Relaxed crystal structures

PbCu16Cd7Si8S32 (Cm), relaxed in HSE06:
{"group": "Cm", "cell": {"a": 18.018, "b": 15.465, "c": 12.549, "beta": 133.91}, "sites": [["Pb", "2a", 0, 0, 0], ["Cu", "4b", 0.0691, 0.1248, 0.3179], ["Cu", "4b", 0.0695, 0.1262, 0.8126], ["Cu", "4b", 0.0697, 0.3752, 0.8122], ["Cu", "4b", 0.0697, 0.3775, 0.3126], ["Cu", "4b", 0.2446, 0.3738, 0.2373], ["Cu", "4b", 0.2468, 0.1268, 0.7412], ["Cu", "4b", 0.2483, 0.1273, 0.241], ["Cu", "4b", 0.2477, 0.3736, 0.7392], ["Cd", "2a", 0.4767, 0, 0.9668], ["Cd", "2a", 0.4835, 0, 0.48], ["Cd", "2a", 0.9845, 0, 0.4801], ["Cd", "4b", 0.3312, 0.2498, 0.0771], ["Cd", "4b", 0.3315, 0.2497, 0.5775], ["Si", "2a", 0.3165, 0, 0.0638], ["Si", "2a", 0.3165, 0, 0.562], ["Si", "2a", 0.8153, 0, 0.0611], ["Si", "2a", 0.8168, 0, 0.5577], ["Si", "4b", 0.0001, 0.2567, 0.9988], ["Si", "4b", 0.4981, 0.2496, 0.4944], ["S", "2a", 0.3005, 0, 0.8782], ["S", "2a", 0.302, 0, 0.3771], ["S", "2a", 0.4749, 0, 0.2684], ["S", "2a", 0.4758, 0, 0.7638], ["S", "2a", 0.7991, 0, 0.8757], ["S", "2a", 0.8029, 0, 0.3741], ["S", "2a", 0.9757, 0, 0.2653], ["S", "2a", 0.9761, 0, 0.754], ["S", "4b", 0.0101, 0.2519, 0.3364], ["S", "4b", 0.0107, 0.2511, 0.8385], ["S", "4b", 0.0741, 0.3697, 0.1315], ["S", "4b", 0.0764, 0.1393, 0.6336], ["S", "4b", 0.0766, 0.3614, 0.6344], ["S", "4b", 0.0873, 0.1568, 0.1562], ["S", "4b", 0.2381, 0.1114, 0.0475], ["S", "4b", 0.2388, 0.3883, 0.0469], ["S", "4b", 0.2398, 0.111, 0.5495], ["S", "4b", 0.2398, 0.3891, 0.5464], ["S", "4b", 0.3403, 0.2496, 0.8832], ["S", "4b", 0.3396, 0.2511, 0.3825]]}

Cu16Cd7GeSi8S32 (Cm), relaxed in HSE06:
{"group": "Cm", "cell": {"a": 17.948, "b": 15.433, "c": 12.5, "beta": 133.8}, "sites": [["Cu", "4b", 0, 0.123, 0], ["Cu", "4b", 0.0012, 0.3745, 0.0037], ["Cu", "4b", 0.0018, 0.1239, 0.5016], ["Cu", "4b", 0.1755, 0.3733, 0.9271], ["Cu", "4b", 0.1758, 0.3741, 0.4279], ["Cu", "4b", 0.1778, 0.1253, 0.9273], ["Cu", "4b", 0.1806, 0.1252, 0.4305], ["Cu", "4b", 0.498, 0.123, 0.5019], ["Cd", "2a", 0.4174, 0, 0.1702], ["Cd", "2a", 0.91, 0, 0.6593], ["Cd", "2a", 0.9141, 0, 0.1678], ["Cd", "4b", 0.2627, 0.2502, 0.2662], ["Cd", "4b", 0.2626, 0.2513, 0.7661], ["Ge", "2a", 0.43, 0, 0.6899], ["Si", "2a", 0.2474, 0, 0.2506], ["Si", "2a", 0.2524, 0, 0.754], ["Si", "2a", 0.747, 0, 0.7519], ["Si", "2a", 0.7478, 0, 0.2509], ["Si", "4b", 0.4293, 0.2507, 0.1837], ["Si", "4b", 0.4296, 0.256, 0.6844], ["S", "2a", 0.2373, 0, 0.0696], ["S", "2a", 0.2468, 0, 0.5752], ["S", "2a", 0.4046, 0, 0.459], ["S", "2a", 0.411, 0, 0.959], ["S", "2a", 0.7324, 0, 0.567], ["S", "2a", 0.7331, 0, 0.0657], ["S", "2a", 0.9059, 0, 0.9562], ["S", "2a", 0.9072, 0, 0.4537], ["S", "4b", 0.0062, 0.3608, 0.3239], ["S", "4b", 0.0068, 0.1322, 0.8212], ["S", "4b", 0.0088, 0.1379, 0.3238], ["S", "4b", 0.0101, 0.3499, 0.8309], ["S", "4b", 0.1694, 0.1115, 0.2344], ["S", "4b", 0.1685, 0.3887, 0.7356], ["S", "4b", 0.1706, 0.3888, 0.2375], ["S", "4b", 0.1724, 0.1106, 0.7355], ["S", "4b", 0.2699, 0.2499, 0.0698], ["S", "4b", 0.2699, 0.2516, 0.5698], ["S", "4b", 0.4418, 0.2511, 0.0256], ["S", "4b", 0.4421, 0.2517, 0.5259]]}

Cu16Cd7BeSi8S32 (Cm), relaxed in HSE06:
{"group": "Cm", "cell": {"a": 18.012, "b": 15.117, "c": 12.469, "beta": 133.77}, "sites": [["Cu", "4b", 0, 0.1172, 0], ["Cu", "4b", 0.0025, 0.3745, 0.5088], ["Cu", "4b", 0.0043, 0.1211, 0.517], ["Cu", "4b", 0.0042, 0.3766, 0.0085], ["Cu", "4b", 0.171, 0.1223, 0.9249], ["Cu", "4b", 0.1764, 0.1254, 0.4317], ["Cu", "4b", 0.1812, 0.3744, 0.9369], ["Cu", "4b", 0.1808, 0.3771, 0.4338], ["Cd", "2a", 0.4179, 0, 0.172], ["Cd", "2a", 0.4228, 0, 0.6708], ["Cd", "2a", 0.9166, 0, 0.1667], ["Cd", "4b", 0.2655, 0.2506, 0.7695], ["Cd", "4b", 0.2669, 0.2492, 0.2694], ["Be", "2a", 0.9106, 0, 0.6612], ["Si", "2a", 0.251, 0, 0.2534], ["Si", "2a", 0.2518, 0, 0.7522], ["Si", "2a", 0.7506, 0, 0.7436], ["Si", "2a", 0.7575, 0, 0.2626], ["Si", "4b", 0.429, 0.2571, 0.6827], ["Si", "4b", 0.432, 0.2499, 0.1832], ["S", "2a", 0.2419, 0, 0.4155], ["S", "2a", 0.2416, 0, 0.9127], ["S", "2a", 0.4096, 0, 0.367], ["S", "2a", 0.4097, 0, 0.8619], ["S", "2a", 0.741, 0, 0.9061], ["S", "2a", 0.7614, 0, 0.4409], ["S", "2a", 0.9048, 0, 0.8324], ["S", "2a", 0.9121, 0, 0.3637], ["S", "4b", 0.0096, 0.1378, 0.1946], ["S", "4b", 0.0123, 0.3626, 0.2014], ["S", "4b", 0.0127, 0.3538, 0.7027], ["S", "4b", 0.1695, 0.3869, 0.6069], ["S", "4b", 0.1715, 0.1119, 0.1114], ["S", "4b", 0.171, 0.1124, 0.6114], ["S", "4b", 0.1744, 0.3894, 0.1168], ["S", "4b", 0.2721, 0.2501, 0.478], ["S", "4b", 0.2728, 0.2474, 0.9802], ["S", "4b", 0.4437, 0.2513, 0.8674], ["S", "4b", 0.4453, 0.2527, 0.3675], ["S", "4b", 0.497, 0.3799, 0.6956]]}

CaCu16Cd7Si8S32 (Cm), relaxed in HSE06:
{"group": "Cm", "cell": {"a": 18.043, "b": 15.411, "c": 12.532, "beta": 133.93}, "sites": [["Ca", "2a", 0, 0, 0], ["Cu", "4b", 0.0744, 0.1245, 0.8134], ["Cu", "4b", 0.0745, 0.1245, 0.3147], ["Cu", "4b", 0.0752, 0.3756, 0.8127], ["Cu", "4b", 0.0754, 0.377, 0.3137], ["Cu", "4b", 0.2514, 0.1265, 0.7402], ["Cu", "4b", 0.2508, 0.3742, 0.2396], ["Cu", "4b", 0.2533, 0.1269, 0.2406], ["Cu", "4b", 0.2527, 0.3736, 0.7398], ["Cd", "2a", 0.4846, 0, 0.9713], ["Cd", "2a", 0.4893, 0, 0.4806], ["Cd", "2a", 0.9905, 0, 0.4799], ["Cd", "4b", 0.3367, 0.2502, 0.0773], ["Cd", "4b", 0.337, 0.2498, 0.5779], ["Si", "2a", 0.322, 0, 0.5627], ["Si", "2a", 0.3225, 0, 0.0642], ["Si", "2a", 0.8196, 0, 0.0603], ["Si", "2a", 0.8239, 0, 0.5628], ["Si", "4b", 0.0035, 0.25, 0.4948], ["Si", "4b", 0.005, 0.255, 0.9975], ["S", "2a", 0.3084, 0, 0.3785], ["S", "2a", 0.3077, 0, 0.8794], ["S", "2a", 0.4808, 0, 0.269], ["S", "2a", 0.481, 0, 0.7652], ["S", "2a", 0.8045, 0, 0.8767], ["S", "2a", 0.8108, 0, 0.3795], ["S", "2a", 0.9804, 0, 0.264], ["S", "2a", 0.9815, 0, 0.7647], ["S", "4b", 0.0157, 0.251, 0.3367], ["S", "4b", 0.016, 0.251, 0.8377], ["S", "4b", 0.0807, 0.3674, 0.1336], ["S", "4b", 0.0818, 0.1387, 0.6349], ["S", "4b", 0.0822, 0.3613, 0.6349], ["S", "4b", 0.0887, 0.1502, 0.1471], ["S", "4b", 0.2445, 0.1112, 0.5484], ["S", "4b", 0.2441, 0.1115, 0.0476], ["S", "4b", 0.2439, 0.3881, 0.0481], ["S", "4b", 0.2452, 0.3889, 0.5474], ["S", "4b", 0.3452, 0.2507, 0.3828], ["S", "4b", 0.3457, 0.2494, 0.8831]]}

Cu16Cd7MnSi8S32 (Cm), relaxed in HSE06:
{"group": "Cm", "cell": {"a": 18.042, "b": 15.278, "c": 12.51, "beta": 133.9}, "sites": [["Cu", "4b", 0, 0.1234, 0], ["Cu", "4b", 0.0001, 0.3755, 0.0024], ["Cu", "4b", 0.001, 0.1225, 0.5051], ["Cu", "4b", 0.3221, 0.1248, 0.0747], ["Cu", "4b", 0.3228, 0.126, 0.5752], ["Cu", "4b", 0.3247, 0.3745, 0.077], ["Cu", "4b", 0.3259, 0.375, 0.5786], ["Cu", "4b", 0.4996, 0.1238, 0.5018], ["Cd", "2a", 0.0858, 0, 0.3408], ["Cd", "2a", 0.5855, 0, 0.3393], ["Cd", "2a", 0.5846, 0, 0.8396], ["Cd", "4b", 0.2374, 0.2502, 0.2414], ["Cd", "4b", 0.2378, 0.25, 0.7417], ["Mn", "2a", 0.0864, 0, 0.8419], ["Si", "2a", 0.2511, 0, 0.2567], ["Si", "2a", 0.2524, 0, 0.7598], ["Si", "2a", 0.7525, 0, 0.2581], ["Si", "2a", 0.7523, 0, 0.7584], ["Si", "4b", 0.071, 0.2502, 0.3269], ["Si", "4b", 0.0719, 0.2492, 0.8271], ["S", "2a", 0.0931, 0, 0.1455], ["S", "2a", 0.0951, 0, 0.6537], ["S", "2a", 0.2577, 0, 0.0922], ["S", "2a", 0.2637, 0, 0.6005], ["S", "2a", 0.5937, 0, 0.1446], ["S", "2a", 0.5937, 0, 0.6456], ["S", "2a", 0.7635, 0, 0.5991], ["S", "2a", 0.7635, 0, 0.0986], ["S", "4b", 0.0591, 0.2493, 0.1444], ["S", "4b", 0.0596, 0.2502, 0.6445], ["S", "4b", 0.2303, 0.2504, 0.0314], ["S", "4b", 0.2299, 0.2509, 0.5308], ["S", "4b", 0.3304, 0.1118, 0.3977], ["S", "4b", 0.3314, 0.1123, 0.8995], ["S", "4b", 0.331, 0.388, 0.3987], ["S", "4b", 0.3314, 0.3879, 0.8989], ["S", "4b", 0.4917, 0.1378, 0.3092], ["S", "4b", 0.492, 0.1393, 0.8097], ["S", "4b", 0.4931, 0.3619, 0.3123], ["S", "4b", 0.4963, 0.3655, 0.8114]]}

Cu16Cd7SnSi8S32 (Cm), relaxed in HSE06:
{"group": "Cm", "cell": {"a": 17.95, "b": 15.489, "c": 12.527, "beta": 133.82}, "sites": [["Cu", "4b", 0, 0.1223, 0], ["Cu", "4b", 0.0004, 0.3747, 0.0071], ["Cu", "4b", 0.0013, 0.1244, 0.5013], ["Cu", "4b", 0.1764, 0.1257, 0.9256], ["Cu", "4b", 0.1768, 0.3735, 0.4294], ["Cu", "4b", 0.1774, 0.3726, 0.9289], ["Cu", "4b", 0.1803, 0.1248, 0.4299], ["Cu", "4b", 0.4988, 0.1253, 0.5013], ["Cd", "2a", 0.4165, 0, 0.1707], ["Cd", "2a", 0.9067, 0, 0.654], ["Cd", "2a", 0.9138, 0, 0.168], ["Cd", "4b", 0.2623, 0.2501, 0.2664], ["Cd", "4b", 0.2621, 0.2509, 0.7659], ["Sn", "2a", 0.4418, 0, 0.6994], ["Si", "2a", 0.2467, 0, 0.2464], ["Si", "2a", 0.2505, 0, 0.7523], ["Si", "2a", 0.7464, 0, 0.752], ["Si", "2a", 0.7474, 0, 0.2505], ["Si", "4b", 0.4291, 0.2509, 0.1836], ["Si", "4b", 0.43, 0.258, 0.6863], ["S", "2a", 0.2345, 0, 0.064], ["S", "2a", 0.2435, 0, 0.5738], ["S", "2a", 0.4053, 0, 0.447], ["S", "2a", 0.4097, 0, 0.9582], ["S", "2a", 0.7303, 0, 0.566], ["S", "2a", 0.7318, 0, 0.0646], ["S", "2a", 0.9052, 0, 0.9562], ["S", "2a", 0.907, 0, 0.4521], ["S", "4b", 0.005, 0.1294, 0.8192], ["S", "4b", 0.0065, 0.3603, 0.3228], ["S", "4b", 0.0081, 0.1379, 0.3233], ["S", "4b", 0.0156, 0.342, 0.8428], ["S", "4b", 0.1681, 0.3887, 0.7359], ["S", "4b", 0.1698, 0.1109, 0.2343], ["S", "4b", 0.171, 0.389, 0.2387], ["S", "4b", 0.1715, 0.1108, 0.7352], ["S", "4b", 0.27, 0.2491, 0.0706], ["S", "4b", 0.2699, 0.251, 0.5705], ["S", "4b", 0.4413, 0.2521, 0.0255], ["S", "4b", 0.4418, 0.2518, 0.5271]]}

Cu16MgCd7Si8S32 (Cm), relaxed in HSE06:
{"group": "Cm", "cell": {"a": 18.055, "b": 15.266, "c": 12.523, "beta": 133.91}, "sites": [["Cu", "4b", 0, 0.1224, 0], ["Cu", "4b", 0.001, 0.1234, 0.5044], ["Cu", "4b", 0.0012, 0.3763, 0.0029], ["Cu", "4b", 0.0008, 0.3757, 0.5025], ["Cu", "4b", 0.1755, 0.1255, 0.9268], ["Cu", "4b", 0.1761, 0.1259, 0.4277], ["Cu", "4b", 0.1775, 0.374, 0.9289], ["Cu", "4b", 0.1779, 0.3748, 0.4292], ["Mg", "2a", 0.9144, 0, 0.6612], ["Cd", "2a", 0.4151, 0, 0.1644], ["Cd", "2a", 0.4156, 0, 0.6642], ["Cd", "2a", 0.915, 0, 0.1636], ["Cd", "4b", 0.2634, 0.2499, 0.2626], ["Cd", "4b", 0.2631, 0.25, 0.7624], ["Si", "2a", 0.2487, 0, 0.2471], ["Si", "2a", 0.2488, 0, 0.7468], ["Si", "2a", 0.7489, 0, 0.7454], ["Si", "2a", 0.7496, 0, 0.2482], ["Si", "4b", 0.4294, 0.25, 0.1774], ["Si", "4b", 0.4289, 0.2506, 0.6774], ["S", "2a", 0.2367, 0, 0.4055], ["S", "2a", 0.2368, 0, 0.9051], ["S", "2a", 0.4071, 0, 0.3596], ["S", "2a", 0.407, 0, 0.8588], ["S", "2a", 0.737, 0, 0.9041], ["S", "2a", 0.7417, 0, 0.4111], ["S", "2a", 0.9057, 0, 0.8508], ["S", "2a", 0.9075, 0, 0.359], ["S", "4b", 0.0052, 0.1355, 0.6934], ["S", "4b", 0.0076, 0.1382, 0.1924], ["S", "4b", 0.0084, 0.3608, 0.6945], ["S", "4b", 0.0087, 0.3619, 0.1949], ["S", "4b", 0.1699, 0.1117, 0.106], ["S", "4b", 0.1696, 0.1118, 0.6058], ["S", "4b", 0.1703, 0.3885, 0.1067], ["S", "4b", 0.1695, 0.388, 0.6053], ["S", "4b", 0.2708, 0.2494, 0.9732], ["S", "4b", 0.2706, 0.2497, 0.473], ["S", "4b", 0.4416, 0.2499, 0.8604], ["S", "4b", 0.4419, 0.2506, 0.3604]]}

Cu16HgCd7Si8S32 (Cm), relaxed in HSE06:
{"group": "Cm", "cell": {"a": 18.078, "b": 15.278, "c": 12.545, "beta": 133.93}, "sites": [["Cu", "4b", 0.0001, 0.1238, 0.0004], ["Cu", "4b", 0, 0.1239, 0.5001], ["Cu", "4b", 0, 0.376, 0], ["Cu", "4b", 0.0003, 0.3757, 0.5012], ["Cu", "4b", 0.1753, 0.1261, 0.9253], ["Cu", "4b", 0.1755, 0.1261, 0.4259], ["Cu", "4b", 0.1756, 0.3737, 0.4258], ["Cu", "4b", 0.1759, 0.3739, 0.9263], ["Hg", "2a", 0.4137, 0, 0.1638], ["Cd", "2a", 0.4135, 0, 0.6616], ["Cd", "2a", 0.9134, 0, 0.6614], ["Cd", "2a", 0.9137, 0, 0.1615], ["Cd", "4b", 0.262, 0.2499, 0.2601], ["Cd", "4b", 0.262, 0.25, 0.76], ["Si", "2a", 0.2474, 0, 0.2446], ["Si", "2a", 0.2477, 0, 0.7446], ["Si", "2a", 0.7476, 0, 0.2447], ["Si", "2a", 0.7476, 0, 0.7445], ["Si", "4b", 0.428, 0.2498, 0.175], ["Si", "4b", 0.428, 0.25, 0.6751], ["S", "2a", 0.2351, 0, 0.4024], ["S", "2a", 0.2346, 0, 0.9016], ["S", "2a", 0.4064, 0, 0.3594], ["S", "2a", 0.4059, 0, 0.8567], ["S", "2a", 0.7352, 0, 0.4023], ["S", "2a", 0.7353, 0, 0.9024], ["S", "2a", 0.9058, 0, 0.3566], ["S", "2a", 0.9058, 0, 0.8566], ["S", "4b", 0.0068, 0.1385, 0.1916], ["S", "4b", 0.0066, 0.1383, 0.6913], ["S", "4b", 0.0072, 0.3616, 0.1915], ["S", "4b", 0.007, 0.3617, 0.6922], ["S", "4b", 0.1689, 0.1117, 0.1036], ["S", "4b", 0.1689, 0.1117, 0.6036], ["S", "4b", 0.1689, 0.3882, 0.1038], ["S", "4b", 0.1688, 0.3883, 0.6036], ["S", "4b", 0.2699, 0.2499, 0.4708], ["S", "4b", 0.2698, 0.2499, 0.9707], ["S", "4b", 0.4404, 0.2499, 0.3575], ["S", "4b", 0.4403, 0.2501, 0.8575]]}

Cu16Cd7ZnSi8S32 (Cm), relaxed in HSE06:
{"group": "Cm", "cell": {"a": 18.046, "b": 15.209, "c": 12.51, "beta": 133.85}, "sites": [["Cu", "4b", 0, 0.1211, 0], ["Cu", "4b", 0.0011, 0.3754, 0.5036], ["Cu", "4b", 0.0018, 0.1228, 0.5073], ["Cu", "4b", 0.0018, 0.3765, 0.0035], ["Cu", "4b", 0.1739, 0.1248, 0.9253], ["Cu", "4b", 0.176, 0.1258, 0.4282], ["Cu", "4b", 0.1781, 0.3742, 0.9303], ["Cu", "4b", 0.1776, 0.3753, 0.4285], ["Cd", "2a", 0.4153, 0, 0.1655], ["Cd", "2a", 0.4177, 0, 0.6652], ["Cd", "2a", 0.915, 0, 0.1637], ["Cd", "4b", 0.2642, 0.2497, 0.2639], ["Cd", "4b", 0.2636, 0.2502, 0.7637], ["Zn", "2a", 0.9121, 0, 0.661], ["Si", "2a", 0.2491, 0, 0.2481], ["Si", "2a", 0.2494, 0, 0.7475], ["Si", "2a", 0.7489, 0, 0.7438], ["Si", "2a", 0.7519, 0, 0.2517], ["Si", "4b", 0.4285, 0.253, 0.6781], ["Si", "4b", 0.4298, 0.25, 0.1783], ["S", "2a", 0.2382, 0, 0.4078], ["S", "2a", 0.2379, 0, 0.9064], ["S", "2a", 0.4075, 0, 0.3608], ["S", "2a", 0.4074, 0, 0.8584], ["S", "2a", 0.7379, 0, 0.9038], ["S", "2a", 0.7469, 0, 0.4189], ["S", "2a", 0.9056, 0, 0.8458], ["S", "2a", 0.9086, 0, 0.3594], ["S", "4b", 0.0025, 0.1301, 0.6934], ["S", "4b", 0.008, 0.138, 0.1926], ["S", "4b", 0.0095, 0.3583, 0.6961], ["S", "4b", 0.0091, 0.3622, 0.1954], ["S", "4b", 0.1692, 0.3877, 0.6047], ["S", "4b", 0.1701, 0.1118, 0.1068], ["S", "4b", 0.1697, 0.1121, 0.6067], ["S", "4b", 0.1712, 0.3887, 0.1089], ["S", "4b", 0.2711, 0.2489, 0.9744], ["S", "4b", 0.2708, 0.25, 0.4736], ["S", "4b", 0.4419, 0.2505, 0.8617], ["S", "4b", 0.4426, 0.2512, 0.3616]]}
